Relaxed surfaces of K2SnTe5 (I4/mcm)

Miller indices refer to the conventional cell with roughly a = 8.6 Å, c = 15.4 Å. A slab's termination, or an adsorbate's site, needn't be the most stable one. Unless it was free, the lattice is the bulk crystal's, which may come from another functional.

A (100) slab (12 K, 6 Sn and 30 Te atoms), relaxed in r2SCAN:
48
Lattice="8.598 0 0 0 15.5058 0 0 0 27.2381" pbc="T T F"
Te 2.712 2.168 7.701
Te 5.886 5.585 7.701
Te 5.886 9.921 7.701
Te 2.712 13.338 7.701
Sn 4.299 3.876 9.206
Sn 4.299 11.629 9.206
Te 4.111 0 9.278
K 0 3.876 9.33
Te 4.487 7.753 9.278
K 0 11.629 9.33
K 0.171 0 9.691
K 8.427 7.753 9.691
Te 5.798 2.092 10.759
Te 2.8 5.66 10.759
Te 2.8 9.845 10.759
Te 5.798 13.413 10.759
Te 1.577 2.144 12.113
Te 7.021 5.609 12.113
Te 7.021 9.897 12.113
Te 1.577 13.362 12.113
Te 0 0 13.619
K 4.299 0 13.619
Sn 0 3.876 13.619
K 4.299 3.876 13.619
Te 0 7.753 13.619
K 4.299 7.753 13.619
Sn 0 11.629 13.619
K 4.299 11.629 13.619
Te 7.021 2.144 15.125
Te 1.577 5.609 15.125
Te 1.577 9.897 15.125
Te 7.021 13.362 15.125
Te 2.8 2.092 16.479
Te 5.798 5.66 16.479
Te 5.798 9.845 16.479
Te 2.8 13.413 16.479
K 8.427 0 17.547
K 0.171 7.753 17.547
K 0 3.876 17.908
K 0 11.629 17.908
Te 4.487 0 17.96
Sn 4.299 3.876 18.032
Te 4.111 7.753 17.96
Sn 4.299 11.629 18.032
Te 5.886 2.168 19.537
Te 2.712 5.585 19.537
Te 2.712 9.921 19.537
Te 5.886 13.338 19.537

A (110) slab (8 K, 4 Sn and 20 Te atoms), relaxed in r2SCAN with the first 8 atoms held:
32
Lattice="9.8524 0 0 -2.3491 9.5683 0 0 0 27.7194" pbc="T T F"
Te 7.302 5.863 12.998
Te 3.953 8.49 12.998
K 0 0 13.86
K 6.802 2.392 13.86
K 3.752 4.784 13.86
K 0.701 7.176 13.86
Te 3.551 1.079 14.722
Te 0.201 3.705 14.722
K 3.86 4.923 8.471
K 7.395 9.43 8.471
Te 7.287 5.875 8.582
Te 3.968 8.478 8.582
Sn 8.631 4.821 10.773
Te 5.627 7.176 10.819
Sn 2.624 9.531 10.773
Te 8.639 2.059 10.854
Te 4.965 2.725 10.854
Te 1.463 5.472 10.854
Te -0.06 8.881 10.854
Te 1.876 2.392 10.952
Te 1.876 2.392 16.83
Te 5.627 7.176 16.835
Te 7.654 0.629 16.853
Te 5.95 4.155 16.853
Sn 8.649 4.807 16.874
Te 2.617 6.769 16.853
Te -1.214 7.584 16.853
Sn 2.606 9.546 16.874
Te 3.636 1.012 19.081
Te 0.115 3.773 19.081
K 6.802 2.392 19.676
K 0.701 7.176 19.676

A (101) slab (8 K, 4 Sn and 20 Te atoms), relaxed in r2SCAN with the first 12 atoms held:
32
Lattice="8.598 0 0 -4.299 8.865 0 0 0 29.5328" pbc="T T F"
Sn 0 1.305 12.039
K 4.299 1.305 12.039
Te 2.759 7.895 12.538
Te -1.54 7.304 13.604
Te 0 4.696 13.919
K 4.299 4.696 13.919
Te 1.54 2.087 14.233
Te 5.839 1.496 15.299
Sn 0 8.086 15.799
K 4.299 8.086 15.799
Te 1.54 5.81 16.298
Te 5.839 5.219 17.364
Te -2.564 5.842 7.871
K 0.287 3.338 8.025
Sn 4.244 3.59 7.959
Te 6.069 1.713 9.117
Te 1.645 0.643 9.896
Te 4.51 6.799 10.185
Te 2.85 4.326 10.391
K 0.01 6.679 10.432
Te -1.617 3.442 11.251
Te 4.23 2.618 17.601
K -0.076 2.674 17.587
Te -1.57 8.823 17.97
Te 2.583 7.915 18.94
K -0.144 5.83 19.714
Sn 4.374 5.801 19.689
Te 2.648 3.658 20.012
Te -0.201 0.739 20.721
K 4.31 0.815 21.117
Te 6.991 3.016 21.193
Te -2.78 6.619 21.816

A (211) slab (12 K, 6 Sn and 30 Te atoms), relaxed in r2SCAN with the first 16 atoms held:
48
Lattice="9.8524 0 0 -1.4025 15.587 0 0 0 26.071" pbc="T T F"
Te 3.894 5.006 11.512
Sn 1.175 5.591 11.76
K 5.4 13.384 11.76
Te 8.651 11.839 12.041
Te 6.302 1.329 12.32
Te 7.244 7.425 12.537
K 0 0 12.693
Te 4.225 7.794 12.693
Te 1.206 8.162 12.849
Te 2.148 14.258 13.066
Te -0.201 3.748 13.345
K 3.05 2.203 13.626
Sn 7.275 9.996 13.626
Te 4.556 10.581 13.874
K 6.101 4.405 14.559
Te 0.473 12.199 14.559
K 2.838 4.027 7.707
Te 0.178 11.675 7.853
Te 1.921 7.416 8.117
Te 6.217 3.03 8.328
Te 3.529 14.206 8.791
Sn 7.583 12.238 8.864
Te 0.554 14.508 9.011
Te 5.649 10.439 9.118
Te 7.256 14.901 9.111
Te 0.095 5.634 9.151
K 5.467 6.923 9.24
Sn 4.883 1.162 9.831
K -0.781 8.928 9.864
Te 2.176 1.681 10.153
K 2.374 11.13 10.817
Te 7.784 3.355 11.013
Te 6.142 13.836 15.189
Sn 3.473 14.525 15.543
K 9.012 6.571 15.615
Te 2.402 5.097 15.761
K 2.628 8.587 16.04
Te 1.103 0.938 16.147
Te 8.66 10.136 16.067
Te 7.988 1.317 16.283
Te 4.789 1.443 16.635
Te 5.888 7.623 16.971
Te 2.149 12.511 17.044
K 5.388 11.067 17.253
K -1.117 13.662 17.556
Te 8.302 3.796 17.659
Te 4.367 5.48 17.744
Sn 1.308 3.253 17.845
